Relaxed point defects in Ba2TiZr2O8 (Cm)

Each is one defect in a periodic cell, named by the atoms that it adds and removes. Nearby atoms may have rearranged, and its site needn't be the most stable one. Unless it was free, the lattice is the bulk crystal's, which may come from another functional.

O in place of one Ti atom (Ba18O73Ti8Zr18, charge -3, atomic moments summing to 0.9 μB), loosely relaxed in r2SCAN:
117
Lattice="6.262 10.6378 0.0195 -6.262 10.6378 -0.0195 -4.1579 0 12.244" pbc="T T T"
Ti -2.071 10.632 0.103
Ti 2.033 10.635 0.119
O -5.938 10.355 1.192
Ba 4.205 8.69 1.947
Ba -4.254 12.553 1.92
Ba 4.125 12.698 1.941
O -2.096 6.766 2.016
O 2.097 6.814 2.017
Ba -4.146 8.584 1.978
Ba -0.011 8.645 2.027
O -2.083 10.631 2.017
O 1.99 10.636 2.04
Ba -0.02 12.624 2.026
O -2.147 14.449 2.011
O 2.049 14.504 2.01
O -0.008 3.905 2.059
O -0.02 17.371 2.052
O -6.659 10.842 2.245
O -6.346 8.695 4.001
O -2.171 8.665 4.033
O 2.024 8.68 4.048
O -4.335 10.623 4.021
O -2.183 12.587 4.035
O 2.017 12.608 4.037
Zr -2.135 14.697 4.039
Zr -0.02 4.071 4.065
O -2.117 4.376 4.062
O -4.203 6.264 4.056
O -0.023 6.272 4.07
Zr -2.106 6.551 4.06
Zr 2.066 6.566 4.055
Ti -1.985 10.637 4.124
O -0.142 10.638 4.081
Ti 2.196 10.641 4.121
O 4.031 10.646 4.123
O -6.311 12.608 4.079
Zr 2.055 14.718 4.054
O -4.202 15.023 4.067
O -0.04 15.009 4.062
O -2.117 16.882 4.061
Zr -0.041 17.187 4.064
Ti -6.16 10.622 4.238
O -2.161 10.632 6.006
O 2.005 10.642 6.015
Ba -2.093 2 6.114
O -4.196 3.849 6.058
O -0.019 3.833 6.12
O -2.091 6.81 6.095
Ba -4.15 8.641 6.124
Ba 0.005 8.659 6.123
O -6.307 10.621 6.075
Ba -4.161 12.621 6.126
Ba 0.005 12.614 6.118
O -2.102 14.446 6.083
O -4.184 17.432 6.064
O -0.017 17.478 6.099
Ba -2.1 19.282 6.12
Zr -4.197 4.087 8.13
O -2.11 4.398 8.113
O -0.017 6.243 8.125
O -4.194 6.291 8.122
Zr -6.295 6.578 8.139
O 2.039 8.647 8.081
O -6.336 8.677 8.108
O -2.158 8.68 8.097
O -8.436 10.637 8.06
O -4.293 10.631 8.095
O -0.141 10.638 8.098
Ti 2.208 10.637 8.149
O -6.329 12.588 8.096
O -2.159 12.589 8.092
O 2.037 12.627 8.078
Zr -6.293 14.697 8.141
Zr -2.094 14.698 8.138
O -4.194 14.984 8.127
O -0.021 15.033 8.107
O -2.108 16.874 8.1
Zr -4.195 17.184 8.133
Zr -2.092 6.572 8.156
Ti -6.165 10.633 8.233
Ti -1.992 10.637 8.232
O 2.04 10.638 9.911
O -4.19 3.902 10.127
O -6.233 10.633 10.072
O -2.145 10.639 10.073
O -4.171 17.364 10.135
O -6.309 6.824 10.159
O -2.05 6.841 10.17
Ba -4.164 8.671 10.217
Ba -4.167 12.597 10.208
O -6.316 14.422 10.163
O -2.056 14.434 10.158
Ba -8.439 8.747 10.294
Ba 0.111 8.752 10.304
Ba -8.438 12.513 10.278
Ba 0.114 12.517 10.318
O -4.176 2.174 12.218
Zr -4.172 4.085 12.215
O -6.278 4.382 12.21
O -2.085 4.395 12.216
O -4.171 6.345 12.19
Zr -6.251 6.558 12.199
Zr -2.089 6.568 12.214
O -6.203 8.636 12.229
O -2.164 8.656 12.229
O -8.009 10.633 12.151
O -4.181 10.631 12.201
O -0.337 10.65 12.233
O -6.195 12.613 12.222
O -2.185 12.627 12.233
Zr -6.278 14.69 12.202
Zr -2.099 14.71 12.196
O -4.187 14.932 12.186
O -6.277 16.862 12.209
O -2.081 16.883 12.224
Zr -4.186 17.156 12.224
O -4.227 19.088 12.188

Ba in place of one O atom (Ba19O71Ti9Zr18, charge +2), loosely relaxed in r2SCAN:
117
Lattice="6.262 10.6378 0.0195 -6.262 10.6378 -0.0195 -4.1579 0 12.244" pbc="T T T"
O 2.021 4.334 0.008
O -2.165 8.788 0.029
O -4.366 10.638 0.02
Ti 2.192 10.638 0.038
O -2.166 12.486 0.031
O 2.021 16.942 0.009
Ti -6.227 10.638 0.059
O -6.414 10.638 1.934
O 2.053 10.638 1.929
O -0.152 3.95 2.019
O 2.093 6.757 2.025
O -2.138 6.945 2.022
Ba -4.543 8.339 1.993
Ba 0.204 8.549 2.024
Ba 4.125 8.658 2.047
Ba 4.127 12.619 2.047
Ba 0.201 12.726 2.024
Ba -4.547 12.94 1.992
O -2.138 14.332 2.022
O 2.092 14.517 2.025
O -0.152 17.327 2.019
Ba -2.463 10.633 2.142
O -4.453 10.638 3.821
O -4.22 6.325 4.026
O -6.394 8.632 4.009
Ti -6.286 10.638 4.049
O 0.132 10.638 4.044
O -6.394 12.644 4.009
O -4.22 14.951 4.027
Zr -0.088 4.13 4.124
O -2.126 4.496 4.093
O -0.016 6.3 4.073
Zr 2.094 6.511 4.083
Zr -2.103 6.646 4.051
O 2.096 8.64 4.059
O -1.999 8.806 4.065
O 4.08 10.638 4.068
O -2 12.468 4.063
O 2.096 12.636 4.059
Zr -2.102 14.628 4.052
Zr 2.094 14.766 4.083
O -0.016 14.976 4.073
O -2.126 16.779 4.094
Zr -0.087 17.146 4.125
Ti 2.177 10.638 4.184
Ti -1.636 10.638 4.631
O -6.294 10.638 6.013
Ba -2.101 1.978 6.118
O -0.028 3.849 6.122
O -4.171 3.863 6.099
O -2.111 6.893 6.084
Ba -4.21 8.669 6.076
O 2.054 10.639 6.065
Ba -4.209 12.606 6.076
O -2.112 14.382 6.084
O -4.171 17.412 6.099
O -0.029 17.427 6.122
Ba -2.102 19.298 6.118
Ba 0.125 8.563 6.206
Ba 0.123 12.712 6.205
O -2.243 10.638 6.334
Ti -6.17 10.638 8.028
Zr -4.174 4.118 8.146
O -0.007 6.247 8.134
O -4.189 6.286 8.148
Zr -2.083 6.568 8.121
O -6.33 8.68 8.066
O -8.497 10.638 8.083
O -4.328 10.638 8.132
O -6.33 12.596 8.065
Zr -2.082 14.707 8.121
O -4.189 14.99 8.148
O -0.007 15.029 8.134
Zr -4.174 17.159 8.146
O -2.099 4.39 8.153
Zr -6.285 6.581 8.156
O -2.103 8.671 8.195
O 2.041 8.661 8.154
O -0.087 10.638 8.183
O -2.103 12.605 8.195
O 2.041 12.615 8.154
Zr -6.285 14.694 8.156
O -2.099 16.885 8.153
Ti -1.937 10.638 8.288
Ti 2.187 10.638 8.253
O -6.396 10.638 9.973
Ba -4.085 8.61 10.123
Ba -4.086 12.665 10.123
O -4.204 3.851 10.175
O -2.088 6.768 10.174
O -6.285 6.911 10.197
Ba -8.414 8.657 10.163
Ba 0.019 8.655 10.215
O -2.138 10.638 10.186
O 2.065 10.638 10.151
Ba -8.412 12.618 10.162
Ba 0.019 12.621 10.215
O -6.285 14.365 10.197
O -2.088 14.507 10.175
O -4.205 17.425 10.175
Ti -6.064 10.638 11.758
O -4.267 2 12.231
Zr -4.263 4.145 12.187
O -6.304 4.484 12.179
O -4.201 6.309 12.222
Zr -2.086 6.523 12.195
Zr -6.294 6.642 12.23
O -2.109 8.645 12.21
O -4.256 10.638 12.193
O -0.11 10.638 12.198
O -2.11 12.63 12.211
Zr -6.294 14.632 12.229
Zr -2.086 14.753 12.195
O -4.202 14.967 12.222
O -6.303 16.792 12.179
Zr -4.262 17.132 12.187
O -4.267 19.276 12.232

Ba in place of one O atom (Ba19O71Ti9Zr18, charge +4), loosely relaxed in r2SCAN:
117
Lattice="6.262 10.6378 0.0195 -6.262 10.6378 -0.0195 -4.1579 0 12.244" pbc="T T T"
O -2.105 4.38 0.013
O 1.985 8.676 0.01
Ti -6.131 10.668 0.045
O 2.024 12.58 0.014
O 2.057 16.889 0.046
Ti -2.03 10.59 0.065
Ti 2.213 10.659 0.09
O -2.128 12.894 0.104
Zr 2.04 14.721 0.102
O -6.267 10.656 1.91
O -2.165 10.669 1.942
O 0.1 3.811 1.955
O 2.313 6.684 2.011
O -2.091 6.861 2.01
Ba -4.169 8.662 2.032
Ba 0.006 8.674 2.037
O 2.038 10.641 1.979
Ba -4.19 12.554 2.014
Ba -2.092 15.586 2.005
O -0.234 17.316 2.019
Ba 4.197 8.766 2.059
Ba 0.029 12.518 2.057
Ba 4.191 12.632 2.053
O 1.979 14.437 2.076
Zr 0.018 4.081 3.943
O -2.129 12.877 3.903
O -2.102 4.376 4.011
O 0.001 6.247 3.999
O -4.203 6.251 4.025
Zr -2.104 6.535 4.043
O -6.28 8.674 3.97
O -2.147 8.716 4.041
O 1.985 8.679 4.012
O -4.259 10.669 4.036
O -0.165 10.664 4.044
O -6.319 12.58 3.967
O -4.089 15.037 4.023
Zr 2.043 6.636 4.119
Ti -2.013 10.594 4.137
O 4.047 10.632 4.064
Ti -6.129 10.663 4.132
O 2.019 12.587 4.072
Zr 2.039 14.709 4.11
O -0.115 15.035 4.083
Zr 0.017 17.273 4.142
Ti 2.199 10.654 4.157
O -2.1 16.888 4.223
Zr -2.102 14.724 4.701
O 0.075 3.771 5.944
O -6.283 10.588 5.969
O 2.05 10.605 6.035
O -2.131 10.722 5.989
Ba -2.095 1.947 6.077
O -4.242 3.818 6.091
O -2.078 6.822 6.052
Ba -4.151 8.68 6.145
Ba -0.012 8.686 6.141
O -4.166 17.44 6.094
O -0.016 17.44 6.139
Ba -2.068 19.326 6.14
Ba -4.2 12.495 6.181
Ba 0.077 12.502 6.193
O -2.047 14.209 6.457
Zr -6.278 14.754 7.838
O -6.356 12.528 7.924
O -2.093 4.386 8.033
Zr -4.193 4.081 8.126
O -0.015 6.234 8.083
O -4.188 6.258 8.13
Zr -2.112 6.573 8.1
O -6.338 8.685 8.143
O -2.156 8.683 8.102
O 2.014 8.673 8.139
O -8.482 10.611 8.121
O 2.034 12.581 8.142
O -4.184 15.037 8.106
Zr -4.189 17.2 8.128
Zr -6.266 6.571 8.176
O -4.308 10.617 8.166
O -0.115 10.618 8.179
Ti -6.173 10.656 8.243
O -2.1 16.877 8.194
Ti -1.966 10.643 8.313
Ti 2.188 10.611 8.259
O -2.156 12.538 8.316
O -0.021 15.03 8.259
Zr -2.107 14.754 8.42
O -6.235 14.196 9.796
O -2.062 6.8 10.144
O 2.06 10.618 10.142
O -6.314 10.726 10.137
Ba -8.408 12.543 10.093
O -4.116 3.83 10.164
O -6.267 6.824 10.214
Ba -8.316 8.673 10.171
Ba -4.176 8.665 10.189
Ba 0.027 8.674 10.205
O -2.102 10.564 10.194
Ba -4.096 12.488 10.221
Ba 0.044 12.609 10.243
O -4.179 17.42 10.163
O -2.143 14.423 10.337
Zr -6.258 14.736 11.548
O -6.258 16.893 12.037
O -4.209 1.958 12.175
Zr -4.14 4.082 12.17
O -1.992 4.4 12.175
O -4.161 6.256 12.231
Zr -6.26 6.534 12.234
Zr -2.116 6.638 12.152
O -6.319 8.718 12.202
O -8.424 10.677 12.19
O -4.346 10.66 12.23
O -4.273 15.039 12.231
Zr -4.139 17.272 12.167
O -4.175 19.32 12.226
O -0.102 10.633 12.255

Ba in place of one O atom (Ba19O71Ti9Zr18, charge +3, atomic moments summing to 0.9 μB), loosely relaxed in r2SCAN:
117
Lattice="6.262 10.6378 0.0195 -6.262 10.6378 -0.0195 -4.1579 0 12.244" pbc="T T T"
O 2.019 4.334 0.011
O -2.184 8.823 0.024
Ti 2.207 10.638 0.035
O -2.183 12.453 0.022
O 2.019 16.941 0.011
Ti -6.219 10.638 0.069
O -4.363 10.637 0.059
O -6.413 10.638 1.946
O 2.029 10.638 1.92
O -0.165 3.957 2.023
O 2.092 6.757 2.024
O -2.136 6.973 2.017
Ba -4.555 8.307 2.003
Ba 0.213 8.544 2.024
Ba 0.211 12.731 2.024
Ba -4.546 12.963 2.003
O -2.135 14.305 2.017
O 2.092 14.517 2.024
O -0.168 17.317 2.024
Ba 4.121 8.653 2.051
Ba -2.517 10.644 2.094
Ba 4.119 12.622 2.051
O -4.439 10.637 3.869
O -4.226 6.321 4.028
Zr -2.109 6.639 4.049
O -6.397 8.639 4.014
O -2.053 8.831 4.038
Ti -6.269 10.638 4.04
O -2.051 12.446 4.04
O -6.396 12.637 4.013
Zr -2.109 14.637 4.049
O -4.226 14.955 4.028
Zr -0.095 4.134 4.131
O -2.133 4.502 4.092
O -0.024 6.303 4.074
Zr 2.086 6.514 4.085
O 2.082 8.646 4.062
O 0.097 10.637 4.073
O 4.069 10.638 4.068
O 2.082 12.629 4.062
Zr 2.086 14.761 4.084
O -0.024 14.972 4.074
O -2.133 16.774 4.093
Zr -0.096 17.142 4.13
Ti 2.187 10.638 4.202
Ti -1.667 10.638 4.621
O -6.301 10.638 6.005
Ba -2.105 1.983 6.128
O -0.029 3.845 6.124
O -4.168 3.863 6.099
O -2.106 6.907 6.075
Ba -4.201 8.65 6.078
O 2.06 10.638 6.061
Ba -4.201 12.626 6.077
O -2.106 14.37 6.075
O -4.168 17.412 6.1
O -0.029 17.431 6.124
Ba -2.105 19.293 6.128
Ba 0.124 8.565 6.21
Ba 0.124 12.71 6.21
O -2.166 10.638 6.338
Ti -6.143 10.638 7.985
Zr -4.173 4.119 8.145
O -0.005 6.239 8.131
O -4.184 6.289 8.144
Zr -2.075 6.567 8.118
O -6.322 8.691 8.062
O -8.496 10.638 8.103
O -4.326 10.638 8.1
O -6.322 12.585 8.062
Zr -2.075 14.708 8.118
O -4.184 14.986 8.145
O -0.005 15.037 8.131
Zr -4.174 17.156 8.146
O -2.095 4.389 8.154
Zr -6.281 6.583 8.158
O -2.09 8.676 8.195
O 2.045 8.663 8.159
O -0.06 10.638 8.207
O -2.09 12.6 8.195
O 2.046 12.613 8.159
Zr -6.281 14.693 8.158
O -2.095 16.887 8.154
Ti -1.904 10.638 8.303
Ti 2.19 10.638 8.276
O -6.348 10.638 9.966
Ba -4.066 8.593 10.113
Ba -4.066 12.683 10.112
O -4.206 3.856 10.178
O -2.081 6.762 10.171
O -6.283 6.927 10.2
Ba -8.42 8.643 10.167
Ba 0.024 8.646 10.219
O -2.128 10.638 10.186
O 2.074 10.638 10.169
Ba -8.42 12.632 10.168
Ba 0.024 12.63 10.219
O -6.283 14.349 10.2
O -2.08 14.513 10.171
O -4.207 17.42 10.178
Ti -6.044 10.638 11.713
O -4.27 1.997 12.237
Zr -4.265 4.15 12.187
O -6.306 4.496 12.18
O -4.206 6.315 12.217
Zr -2.089 6.524 12.196
Zr -6.298 6.642 12.226
O -2.111 8.648 12.205
O -4.265 10.638 12.153
O -0.104 10.638 12.208
O -2.111 12.627 12.205
Zr -6.298 14.634 12.226
Zr -2.088 14.751 12.196
O -4.206 14.961 12.216
O -6.306 16.78 12.179
Zr -4.265 17.126 12.188
O -4.271 19.278 12.236

Ba in place of one Zr atom (Ba19O72Ti9Zr17, charge -2), loosely relaxed in r2SCAN:
117
Lattice="6.262 10.6378 0.0195 -6.262 10.6378 -0.0195 -4.1579 0 12.244" pbc="T T T"
O 4.01 10.61 0.018
O -4.278 10.675 -0.007
Ti -6.144 10.616 0.123
Ti -2.034 10.658 0.088
Ti 2.192 10.656 0.094
O -2.101 6.847 2.036
O 2.075 6.825 2.032
Ba 0.002 8.666 2.031
O -6.278 10.603 2.015
O -2.142 10.644 1.972
O 2.023 10.637 1.969
Ba 0.003 12.586 2.049
O -2.052 14.449 2.032
O 2.039 14.431 2.008
O -0.01 17.474 2.041
Ba -4.179 8.659 2.061
Ba 4.184 8.653 2.065
Ba -4.148 12.61 2.074
Ba 4.203 12.591 2.073
O 0.037 3.528 2.323
O -4.194 6.246 4.043
O 2.002 8.667 4.029
O -2.18 12.586 4.045
O 2.015 12.563 4.019
Zr 2.067 14.7 4.029
O -2.117 4.39 4.072
O -0.022 6.249 4.072
Zr -2.113 6.554 4.058
Zr 2.07 6.554 4.062
O -6.338 8.652 4.065
O -2.169 8.683 4.052
O -4.287 10.622 4.088
O -0.149 10.638 4.074
O 4.045 10.607 4.076
Zr -2.103 14.71 4.069
O -4.176 15.026 4.097
O -0.019 15.009 4.069
O -2.104 16.89 4.06
Zr -0.016 17.194 4.069
Zr -0.022 4.084 4.155
Ti -6.151 10.628 4.179
Ti -2.002 10.624 4.163
Ti 2.19 10.618 4.151
O -6.361 12.497 4.205
O -4.175 3.744 6.006
O -2.136 10.631 6.038
O 2.04 10.574 6.001
Ba -2.075 1.936 6.132
O -2.089 6.824 6.091
Ba -4.174 8.648 6.13
Ba 0.014 8.65 6.119
O -6.297 10.563 6.081
Ba -4.166 12.598 6.138
Ba 0.003 12.585 6.101
O -2.084 14.433 6.095
O -4.185 17.444 6.072
O 0.004 17.439 6.111
Ba -2.075 19.276 6.123
O 0.019 3.75 6.172
O 1.986 12.489 7.948
Zr -4.191 4.078 8.032
O -2.087 4.397 8.082
O -4.19 6.245 8.114
O -0.016 6.252 8.14
Zr -6.282 6.555 8.139
Zr -2.102 6.556 8.141
O -6.328 8.666 8.121
O -2.173 8.681 8.107
O 2.007 8.655 8.087
O -8.454 10.614 8.09
O -4.302 10.641 8.13
O -0.146 10.614 8.131
O -6.35 12.573 8.14
O -2.16 12.582 8.111
Zr -2.105 14.702 8.138
O -4.189 15.013 8.116
O -0.028 15.02 8.11
O -2.104 16.888 8.124
Zr -4.191 17.199 8.13
Ti -6.166 10.623 8.217
Ti -1.995 10.624 8.235
Ti 2.2 10.631 8.212
Zr -6.28 14.708 8.159
O -4.136 3.515 9.855
O -6.307 10.632 10.102
O -2.129 10.641 10.105
O 2.071 10.607 10.062
O -4.174 17.472 10.144
O -6.263 6.84 10.153
O -2.09 6.835 10.152
Ba -8.354 8.677 10.172
Ba -4.168 8.678 10.215
Ba 0.03 8.675 10.207
Ba -8.329 12.583 10.187
Ba -4.167 12.581 10.199
Ba 0.028 12.584 10.187
O -6.216 14.435 10.175
O -2.129 14.439 10.156
O -4.424 1.703 12.165
Ba -4.183 4.161 12.21
O -6.53 4.618 12.196
O -1.836 4.603 12.223
Zr -6.3 6.662 12.217
Zr -2.076 6.656 12.222
O -4.197 6.793 12.223
O -2.09 8.747 12.191
O -6.448 8.761 12.198
O -4.327 10.636 12.228
O -6.328 12.616 12.215
O -2.175 12.606 12.198
Zr -6.218 14.748 12.229
Zr -2.145 14.737 12.207
O -4.18 15.124 12.213
O -6.237 17.065 12.214
O -2.141 17.074 12.224
Zr -4.185 17.267 12.219
O -4.269 19.335 12.19

Ba in place of one Zr atom (Ba19O72Ti9Zr17, charge -1, atomic moments summing to 0.9 μB), loosely relaxed in r2SCAN:
117
Lattice="6.262 10.6378 0.0195 -6.262 10.6378 -0.0195 -4.1579 0 12.244" pbc="T T T"
O 3.988 10.591 0.024
O -4.275 10.671 -0.002
Ti -6.136 10.601 0.126
Ti 2.172 10.646 0.098
Ti -2.019 10.653 0.091
O -2.098 6.841 2.034
O 2.074 6.836 2.042
Ba -4.166 8.648 2.05
Ba 0.004 8.665 2.039
O -6.276 10.606 2.026
O -2.13 10.641 1.975
O 2.009 10.635 1.982
Ba 0.003 12.59 2.046
O 2.046 14.439 2.005
O -2.052 14.45 2.034
O -0.009 17.484 2.043
Ba 4.173 8.653 2.063
Ba -4.108 12.592 2.067
Ba 4.154 12.561 2.056
O 0.016 3.481 2.3
O -4.192 6.246 4.042
O -2.174 12.587 4.048
O 2.009 12.571 4.021
Zr 2.068 14.703 4.01
O -2.112 4.39 4.071
O -0.021 6.241 4.065
Zr -2.115 6.559 4.059
Zr 2.076 6.564 4.069
O -6.334 8.669 4.063
O -2.166 8.683 4.052
O 2.001 8.679 4.057
Ti -6.141 10.611 4.143
O -4.286 10.623 4.071
O -0.143 10.641 4.082
O 4.032 10.62 4.073
O -6.342 12.547 4.141
Zr -2.102 14.713 4.069
O -4.185 15.03 4.082
O -0.016 15.016 4.07
O -2.103 16.893 4.064
Zr -0.016 17.193 4.065
Zr -0.022 4.101 4.19
Ti -1.992 10.623 4.163
Ti 2.18 10.627 4.153
O -4.179 3.751 6.008
O -6.299 10.616 6.041
O -2.137 10.63 6.038
O 2.037 10.626 6.031
Ba -2.072 1.931 6.12
O -2.089 6.824 6.093
Ba -4.171 8.655 6.129
Ba 0.014 8.659 6.123
Ba -4.158 12.593 6.135
Ba -0.013 12.587 6.106
O -2.088 14.44 6.094
O -4.189 17.448 6.08
O 0.009 17.448 6.105
Ba -2.077 19.288 6.115
O 0.011 3.76 6.168
Zr -4.192 4.109 7.983
O 2.006 12.547 8.012
O -2.095 4.399 8.096
O -4.19 6.243 8.122
O -0.016 6.249 8.144
Zr -6.289 6.566 8.133
Zr -2.094 6.566 8.146
O -6.333 8.68 8.096
O -2.169 8.683 8.108
O 2.012 8.668 8.089
O -8.459 10.62 8.094
O -4.301 10.644 8.122
O -0.145 10.622 8.137
O -6.354 12.575 8.135
O -2.159 12.585 8.11
Zr -2.105 14.703 8.137
O -4.192 15.016 8.117
O -0.021 15.031 8.108
O -2.104 16.889 8.125
Zr -4.19 17.196 8.134
Ti -6.159 10.625 8.221
Ti -1.996 10.624 8.234
Ti 2.203 10.608 8.221
Zr -6.28 14.706 8.175
O -4.155 3.455 9.858
O -6.26 6.85 10.146
O -6.299 10.63 10.099
O -2.138 10.64 10.104
O 2.075 10.606 10.06
O -4.175 17.48 10.146
O -2.091 6.832 10.158
Ba -8.344 8.67 10.179
Ba -4.166 8.679 10.212
Ba 0.021 8.676 10.22
Ba -0.024 12.549 10.203
Ba -8.293 12.553 10.194
Ba -4.164 12.582 10.202
O -6.225 14.436 10.177
O -2.126 14.44 10.155
O -4.45 1.677 12.157
Ba -4.175 4.112 12.2
O -6.514 4.607 12.186
O -1.845 4.594 12.236
Zr -6.291 6.649 12.214
Zr -2.08 6.646 12.229
O -4.196 6.753 12.223
O -2.116 8.74 12.196
O -6.429 8.758 12.201
O -4.316 10.636 12.229
O -6.319 12.613 12.216
O -2.171 12.608 12.202
Zr -6.218 14.748 12.235
Zr -2.142 14.742 12.2
O -4.18 15.121 12.212
O -6.238 17.057 12.219
O -2.137 17.064 12.222
Zr -4.184 17.262 12.221
O -4.267 19.333 12.192

Zr in place of one O atom (Ba18O71Ti9Zr19, charge +2), loosely relaxed in r2SCAN:
117
Lattice="6.262 10.6378 0.0195 -6.262 10.6378 -0.0195 -4.1579 0 12.244" pbc="T T T"
Zr -2.125 6.565 -0.001
Ti -2.037 10.599 0.045
O -2.157 4.372 0.053
Ti 2.201 10.616 0.068
Ti -6.172 10.662 0.052
O 2.024 12.625 0.051
O -2.049 16.789 0.167
O -2.166 10.608 1.938
O -6.296 10.656 1.942
O -0.002 3.801 2.007
O -2.121 6.827 2.025
O 2.062 6.848 2.006
Ba -0.009 8.635 2.039
Ba -4.171 8.682 2.034
Ba 4.193 8.682 2.047
O 2.053 10.595 1.96
Ba -4.178 12.596 2.022
O 1.538 14.663 2.028
Zr -0.391 15.522 2.024
O -0.004 17.551 2.005
Ba -0.034 12.345 2.051
Ba 4.186 12.592 2.055
O -2.035 16.765 3.809
Zr -0.044 4.075 4.032
O -2.153 4.376 3.98
Zr 2.088 6.55 4.014
O 2.043 8.677 4.045
O -6.356 12.599 4.023
O -2.21 12.585 4
O 2.029 12.628 3.98
O -4.207 14.995 4.021
O -4.211 6.288 4.092
O -0.007 6.257 4.051
Zr -2.121 6.565 4.069
O -6.352 8.718 4.08
O -2.187 8.678 4.055
O -4.296 10.636 4.067
O -0.165 10.61 4.078
O 4.051 10.648 4.075
Ti -6.157 10.664 4.15
Ti -2.036 10.602 4.179
Ti 2.203 10.617 4.154
Zr -2.196 14.626 4.236
Zr 2.044 14.697 4.158
O -0.054 15.034 4.168
Zr 0.017 17.316 4.212
O -6.286 10.66 6.048
O 2.047 10.665 6.016
O -4.053 17.434 6.017
Ba -2.083 1.963 6.126
O -4.214 3.833 6.105
O -0.016 3.806 6.056
O -2.093 6.816 6.097
Ba 0.013 8.655 6.109
O -2.143 10.64 6.055
Ba 0.016 12.571 6.15
Ba -4.152 8.676 6.172
Ba -4.202 12.575 6.157
O -2.004 14.394 6.183
O -0.085 17.46 6.185
Ba -2.085 19.369 6.162
Zr -6.275 14.718 8.047
Zr -4.185 17.196 8.049
O -2.104 4.377 8.139
O -0.005 6.253 8.053
Zr -2.092 6.559 8.144
O -6.328 8.691 8.147
O 2.013 8.693 8.077
O -8.485 10.643 8.118
O -0.129 10.638 8.149
O -6.34 12.589 8.088
O 2.013 12.604 8.131
O -4.182 15.027 8.057
Zr -4.194 4.085 8.173
O -4.185 6.265 8.155
Zr -6.281 6.557 8.201
O -2.159 8.678 8.151
Ti -6.159 10.641 8.226
O -4.294 10.636 8.16
O -2.167 12.582 8.165
Zr -2.105 14.72 8.187
O -0.016 15.028 8.212
O -2.106 16.886 8.199
Ti -1.995 10.648 8.252
Ti 2.173 10.64 8.251
O -6.312 10.657 10.127
O 2.053 10.653 10.113
Ba -8.368 12.587 10.14
O -6.167 14.421 10.072
O -4.25 17.472 10.079
O -4.188 3.826 10.191
O -6.252 6.824 10.211
O -1.982 6.773 10.198
Ba -4.148 8.65 10.214
Ba -8.314 8.694 10.153
Ba -0.009 8.709 10.156
O -2.11 10.647 10.155
Ba -4.164 12.562 10.202
Ba 0.02 12.605 10.207
O -2.125 14.44 10.206
Zr -6.353 14.638 12.022
O -4.209 15.058 12.122
Zr -4.144 17.316 12.052
O -4.254 19.361 12.145
O -4.259 1.964 12.191
Zr -4.201 4.076 12.229
O -2.107 4.358 12.226
O -4.171 6.255 12.224
Zr -2.076 6.555 12.236
O -6.347 8.674 12.2
O -2.115 8.671 12.192
O -8.471 10.638 12.192
O -4.322 10.615 12.212
O -0.11 10.647 12.235
O -6.369 12.601 12.235
Zr -2.113 14.697 12.179
O -2.109 16.926 12.186

Zr in place of one O atom (Ba18O71Ti9Zr19, charge +4), loosely relaxed in r2SCAN:
117
Lattice="6.262 10.6378 0.0195 -6.262 10.6378 -0.0195 -4.1579 0 12.244" pbc="T T T"
Zr -0.032 4.095 0.001
O -2.132 4.371 -0.001
O 2.069 4.376 0.031
O -0.036 6.257 0.002
Zr -2.148 6.575 0.032
O -2.203 12.648 0.033
O -0.042 15.032 0.004
Ti -2.051 10.601 0.066
Ti 2.225 10.606 0.066
Ti -6.181 10.689 0.055
O -6.318 10.642 1.921
O -2.186 10.611 1.945
O 2.068 10.607 1.945
O -0.035 3.791 2.015
O -2.155 6.829 2.036
O 2.121 6.838 1.992
Ba -0.012 8.627 2.038
Ba -4.214 8.67 2.042
Ba 4.194 8.663 2.047
Ba -0.018 12.293 2.049
Ba -4.206 12.587 2.025
O 1.816 14.564 2.022
Zr 0.013 15.453 2.021
O -0.056 17.386 2.009
Ba 4.169 12.596 2.061
Zr -0.036 4.096 4.037
O -2.131 4.374 4.039
O -0.03 6.257 4.03
Zr 2.076 6.58 4.003
O -6.341 8.674 4.031
O 2.025 8.693 4.024
O -6.348 12.588 4.025
O -2.203 12.632 3.95
O 2.037 12.613 4.019
O -4.19 15.012 3.962
O -0.031 15.04 4.038
O -4.255 6.237 4.074
Zr -2.144 6.579 4.079
O -2.209 8.685 4.057
O -4.32 10.645 4.059
O -0.188 10.613 4.07
O 4.065 10.631 4.082
O -2.074 16.862 4.06
Ti -2.048 10.608 4.164
Ti 2.223 10.608 4.17
Ti -6.173 10.69 4.167
Zr -2.198 14.666 4.189
Zr 2.131 14.66 4.233
Zr -0.032 17.348 4.352
O -6.305 10.633 6.026
O -2.164 10.672 6.027
O 2.052 10.653 6.021
O -4.155 17.475 6.009
O -4.244 3.829 6.141
O -0.003 3.811 6.057
O -2.126 6.815 6.096
Ba -0.012 8.669 6.106
Ba 0.011 12.547 6.149
O -1.985 14.439 6.111
Ba -2.072 1.946 6.161
Ba -4.142 8.708 6.193
Ba -4.198 12.582 6.151
O -0.011 17.5 6.245
Ba -2.111 19.361 6.185
Zr -6.282 14.715 8.045
O -4.186 15.023 8.031
Zr -4.196 17.183 7.984
O -2.106 4.37 8.138
O -0.017 6.244 8.087
Zr -2.109 6.553 8.139
O -2.157 8.692 8.128
O 2.007 8.696 8.075
O -8.488 10.644 8.131
O -0.14 10.644 8.14
O -6.336 12.593 8.098
O -2.167 12.596 8.129
O 2.013 12.594 8.149
Zr -2.108 14.715 8.136
O -2.108 16.88 8.13
Zr -4.197 4.078 8.213
O -4.2 6.247 8.185
O -6.335 8.7 8.175
O -4.306 10.644 8.166
O -0.024 15.025 8.235
Zr -6.285 6.544 8.275
Ti -6.162 10.635 8.26
Ti -1.997 10.648 8.253
Ti 2.174 10.629 8.262
O -4.181 17.489 10.029
Ba -0.036 8.695 10.129
O 2.036 10.623 10.128
O -6.322 10.677 10.138
O -2.117 10.651 10.136
O -6.175 14.459 10.112
O -4.167 3.816 10.217
O -6.294 6.833 10.242
O -2.069 6.805 10.176
Ba -8.314 8.724 10.156
Ba -4.159 8.66 10.22
Ba -8.366 12.589 10.155
Ba -4.171 12.554 10.197
Ba 0.039 12.58 10.186
O -2.164 14.462 10.159
Zr -4.192 17.345 11.927
Zr -6.354 14.675 12.033
Zr -2.023 14.657 12.095
O -4.248 1.953 12.197
Zr -2.087 6.581 12.205
O -6.369 8.683 12.212
O -2.136 8.686 12.187
O -8.484 10.648 12.195
O -4.351 10.619 12.219
O -0.098 10.627 12.222
O -2.118 12.608 12.237
O -6.237 16.872 12.166
O -2.152 16.867 12.215
O -4.237 19.312 12.185
